Relaxed structures: Ibam Ba2ZnSb2(110) on R-3 Y6WO12(11-20)

2 cells of Ba2ZnSb2(110) on 2 of Y6WO12(11-20), with [1-1-1] along [1-102]; the film is strained by −2.2% and −3.6% in the plane and +2.6% along its normal. The learned potential PET-MAD placed the film on the substrate, for up to three pairs of terminations. DFT then relaxed up to 6 Å on each side of the interface, with the rest of the substrate held and the rest of the film rigid, and the same atoms of each slab alone.

The interface (32 Ba, 96 O, 32 Sb, 8 W, 48 Y and 16 Zn atoms), relaxed in r2SCAN+rVV10:
232
Lattice="-1.9337 8.139 0 -12.837 0 0 0 0 60.48" pbc="T T F"
Y -8.779 0.94 7.6
Y -2.36 0.94 7.6
O -11.595 7.071 7.594
O -5.177 7.071 7.594
O -10.625 1.474 8.341
O -4.207 1.474 8.341
O -7.775 2.821 8.318
O -1.357 2.821 8.318
Y -13.566 7.634 8.483
Y -7.148 7.634 8.483
O -7.973 5.542 8.61
O -1.555 5.542 8.61
O -9.322 8.029 8.777
O -2.904 8.029 8.777
Y -10.257 5.819 8.884
Y -3.839 5.819 8.884
O -12.002 4.333 9.245
O -5.584 4.333 9.245
W -13.779 4.03 9.623
W -7.361 4.03 9.623
O -9.325 3.974 10.197
O -2.906 3.974 10.197
Y -10.877 2.304 10.424
Y -4.458 2.304 10.424
O -11.703 0.105 10.507
O -5.284 0.105 10.507
O -13.204 2.58 10.824
O -6.786 2.58 10.824
O -10.575 6.584 10.83
O -4.156 6.584 10.83
Y -7.395 0.359 11.144
Y -0.976 0.359 11.144
O -13.669 5.128 11.323
O -7.251 5.128 11.323
O -9.406 0.95 11.657
O -2.988 0.95 11.657
Y -12.516 7.112 11.975
Y -6.097 7.112 11.975
Y -9.586 5.057 12.222
Y -3.167 5.057 12.222
O -10.798 3.118 12.497
O -4.38 3.118 12.497
O -8.57 7.066 12.928
O -2.151 7.066 12.928
Y -12.812 3.763 13.076
Y -6.393 3.763 13.076
O -11.56 5.663 13.281
O -5.142 5.663 13.281
O -6.981 1.503 13.442
O -0.562 1.503 13.442
Y -9.358 1.859 13.693
Y -2.939 1.859 13.693
O -8.497 3.975 13.746
O -2.079 3.975 13.746
O -10.979 0.17 14.009
O -4.561 0.17 14.009
W -6.419 0 14.523
W 0 0 14.523
O -10.21 7.97 15.037
O -3.792 7.97 15.037
O -12.692 4.164 15.3
O -6.274 4.164 15.3
Y -11.831 6.28 15.353
Y -5.413 6.28 15.353
O -14.208 6.636 15.605
O -7.79 6.636 15.605
O -9.629 2.477 15.765
O -3.211 2.477 15.765
Y -8.377 4.377 15.97
Y -1.959 4.377 15.97
O -12.62 1.073 16.119
O -6.201 1.073 16.119
O -10.381 5.013 16.543
O -3.963 5.013 16.543
Y -11.553 3.069 16.8
Y -5.134 3.069 16.8
Y -8.67 1.001 17.115
Y -2.251 1.001 17.115
O -11.775 7.196 17.372
O -5.356 7.196 17.372
O -7.603 2.996 17.796
O -1.184 2.996 17.796
Y -13.779 7.832 17.945
Y -7.36 7.832 17.945
O -10.593 1.593 18.15
O -4.175 1.593 18.15
O -7.947 5.573 18.31
O -1.529 5.573 18.31
Y -10.325 5.929 18.561
Y -3.906 5.929 18.561
O -9.464 8.044 18.614
O -3.045 8.044 18.614
O -11.946 4.239 18.878
O -5.527 4.239 18.878
W -7.385 4.069 19.392
W -0.967 4.069 19.392
O -9.243 3.9 19.906
O -2.825 3.9 19.906
O -11.725 0.095 20.169
O -5.307 0.095 20.169
Y -10.864 2.21 20.222
Y -4.446 2.21 20.222
O -13.242 2.566 20.473
O -6.823 2.566 20.473
O -10.596 6.546 20.634
O -4.177 6.546 20.634
Y -7.411 0.307 20.838
Y -0.992 0.307 20.838
O -13.586 5.143 20.987
O -7.168 5.143 20.987
O -9.419 0.958 21.415
O -3.009 0.955 21.448
Y -12.524 7.146 21.628
Y -6.115 7.143 21.678
Y -9.633 5.056 21.97
Y -3.229 5.089 21.982
O -10.827 3.099 22.296
O -4.39 3.128 22.27
O -8.485 7.055 22.548
O -2.113 7.088 22.588
Y -12.857 3.728 22.758
Y -6.391 3.752 22.804
O -7 1.466 23.031
O -11.584 5.631 22.997
O -0.658 1.478 23.076
O -5.14 5.677 23.129
Y -9.329 1.784 23.499
Y -2.948 1.829 23.497
O -8.489 3.936 23.465
O -2.139 3.985 23.517
O -10.915 0.078 23.677
O -4.494 0.108 23.735
W -12.838 0.027 24.214
W -6.405 0.015 24.16
O -10.15 7.862 24.66
O -3.714 7.902 24.817
Y -11.936 6.371 24.923
O -12.785 4.236 24.991
O -6.255 4.123 25.099
Y -5.487 6.32 25.163
O -7.81 6.612 25.273
O -14.229 6.661 25.277
O -12.415 1.29 25.522
O -6.154 1.2 25.57
O -9.514 2.483 25.617
Y -8.419 4.399 25.617
Y -2.097 4.548 25.638
O -3.125 2.53 25.696
O -10.405 5.298 26.128
Y -11.396 3.244 26.224
Y -5.081 2.941 26.469
O -4.117 5.086 26.569
Ba -1.537 1.002 27.229
Ba -9.441 7.643 27.275
Sb -4.53 0.134 28.438
Sb -12.933 4.035 28.659
Sb -7.851 3.969 28.938
Ba -4.439 5.453 29.242
Zn -10.443 4.896 29.332
Ba -10.345 1.533 29.811
Sb -2.263 7.858 30.133
Zn -7.628 6.434 30.215
Zn -2.932 0.451 30.534
Zn -0.561 2.342 30.63
Sb -10.239 7.072 30.834
Ba -6.039 1.532 31.422
Sb -3.018 3.053 31.375
Ba -13.28 5.479 31.772
Sb -6.014 6.834 32.426
Sb -11.409 2.787 32.688
Ba -1.338 0.778 33.368
Ba -8.723 4.847 33.368
Ba -9.556 0.363 34.272
Ba -4.105 4.433 34.272
Sb -6.837 2.424 35.068
Sb -14.222 6.494 35.068
Ba -12.195 3.769 36.003
Ba -6.744 7.839 36.003
Sb -2.473 2.225 36.457
Sb -9.858 6.295 36.457
Zn -7.765 0.798 37.109
Zn -5.046 2.845 37.124
Zn -2.314 4.868 37.109
Zn -12.431 6.915 37.124
Sb -10.334 1.421 37.773
Sb -4.883 5.491 37.773
Ba -8 3.943 38.231
Ba -2.549 8.013 38.231
Sb -5.974 1.224 39.164
Sb -13.359 5.293 39.164
Ba -3.251 3.284 39.96
Ba -10.637 7.354 39.96
Ba -11.47 2.87 40.864
Ba -6.018 6.94 40.864
Sb -1.365 0.862 41.66
Sb -8.75 4.931 41.66
Ba -6.723 2.206 42.595
Ba -14.109 6.276 42.595
Sb -9.838 0.663 43.05
Sb -4.387 4.732 43.05
Zn -12.411 1.283 43.716
Zn -9.679 3.305 43.702
Zn -6.96 5.352 43.716
Zn -4.227 7.375 43.702
Sb -12.248 3.928 44.366
Sb -6.796 7.998 44.366
Ba -2.529 2.38 44.823
Ba -9.914 6.45 44.823
Sb -7.887 3.73 45.757
Sb -2.436 7.8 45.757
Ba -10.617 1.722 46.553
Ba -5.165 5.791 46.553
Ba -5.998 1.307 47.457
Ba -13.383 5.377 47.457
Sb -3.266 3.344 48.224
Sb -10.651 7.413 48.224
Ba -1.187 0.559 49.214
Ba -8.572 4.629 49.214
Sb -11.703 3.132 49.627
Sb -6.252 7.202 49.627
Zn -4.127 1.724 50.229
Zn -1.478 3.705 50.235
Zn -11.513 5.794 50.229
Zn -8.864 7.775 50.235
Sb -6.717 2.276 50.953
Sb -14.103 6.345 50.953
Ba -9.83 0.738 51.331
Ba -4.378 4.807 51.331
Sb -2.353 2.114 52.306
Sb -9.738 6.184 52.306
Ba -5.116 0.13 52.897
Ba -12.501 4.199 52.897

The strained slab of Ibam Ba2ZnSb2(110) alone (32 Ba, 32 Sb and 16 Zn atoms), relaxed in r2SCAN+rVV10:
80
Lattice="-1.9337 8.139 0 -12.837 0 0 0 0 38.4" pbc="T T F"
Ba -2.216 1.962 6.72
Ba -9.602 6.032 6.719
Sb -12.364 4.044 7.315
Sb -6.913 8.114 7.315
Ba -10.353 1.355 8.283
Ba -4.901 5.424 8.283
Sb -7.99 3.868 8.66
Sb -2.539 7.938 8.662
Zn -3.192 0.361 9.373
Zn -13.244 2.437 9.369
Zn -10.576 4.431 9.372
Zn -7.792 6.505 9.369
Sb -3.02 3.031 9.983
Sb -10.405 7.101 9.983
Ba -6.128 1.497 10.387
Ba -13.513 5.566 10.387
Sb -11.451 2.813 11.4
Sb -5.999 6.883 11.4
Ba -1.335 0.775 12.159
Ba -8.72 4.845 12.159
Ba -9.553 0.361 13.063
Ba -4.101 4.431 13.063
Sb -6.833 2.422 13.858
Sb -14.219 6.492 13.858
Ba -12.192 3.767 14.793
Ba -6.74 7.836 14.793
Sb -2.47 2.223 15.248
Sb -9.855 6.293 15.248
Zn -7.762 0.796 15.9
Zn -5.043 2.843 15.915
Zn -2.31 4.866 15.9
Zn -12.428 6.913 15.915
Sb -10.331 1.419 16.564
Sb -4.879 5.489 16.564
Ba -7.997 3.941 17.021
Ba -2.545 8.01 17.021
Sb -5.97 1.221 17.955
Sb -13.356 5.291 17.955
Ba -3.248 3.282 18.751
Ba -10.633 7.352 18.751
Ba -11.466 2.868 19.655
Ba -6.015 6.937 19.655
Sb -1.361 0.859 20.451
Sb -8.747 4.929 20.451
Ba -6.72 2.204 21.386
Ba -14.105 6.274 21.386
Sb -9.835 0.66 21.84
Sb -4.383 4.73 21.84
Zn -12.408 1.28 22.507
Zn -9.675 3.303 22.493
Zn -6.956 5.35 22.507
Zn -4.224 7.372 22.493
Sb -12.244 3.926 23.157
Sb -6.793 7.995 23.157
Ba -2.525 2.378 23.614
Ba -9.911 6.448 23.614
Sb -7.884 3.728 24.548
Sb -2.432 7.797 24.548
Ba -10.613 1.719 25.344
Ba -5.161 5.789 25.344
Ba -5.995 1.305 26.248
Ba -13.38 5.375 26.248
Sb -3.262 3.341 27.015
Sb -10.648 7.411 27.015
Ba -1.184 0.557 28.005
Ba -8.569 4.626 28.005
Sb -11.7 3.13 28.418
Sb -6.248 7.199 28.418
Zn -4.124 1.722 29.02
Zn -1.475 3.703 29.026
Zn -11.509 5.792 29.02
Zn -8.86 7.773 29.026
Sb -6.714 2.273 29.744
Sb -14.099 6.343 29.744
Ba -9.826 0.736 30.122
Ba -4.375 4.805 30.122
Sb -2.349 2.112 31.097
Sb -9.735 6.182 31.097
Ba -5.112 0.128 31.688
Ba -12.498 4.197 31.688
